Relaxed surfaces of SmOF (R-3m)

Miller indices refer to the conventional cell with roughly a = 3.9 Å, c = 19.4 Å. A slab's termination, or an adsorbate's site, needn't be the most stable one. Unless it was free, the lattice is the bulk crystal's, which may come from another functional.

A (0001) slab (4 F, 4 O and 4 Sm atoms), relaxed in r2SCAN:
12
Lattice="3.8982 0 0 -1.9491 3.376 0 0 0 26.9818" pbc="T T F"
F 0 0 7.756
Sm 1.949 1.125 8.815
O 0 2.251 9.409
O 1.949 1.125 11.118
Sm 0 2.251 11.711
F 0 0 12.776
F 0 2.251 14.206
Sm 0 0 15.27
O 1.949 1.125 15.864
O 0 0 17.573
Sm 1.949 1.125 18.167
F 0 2.251 19.226
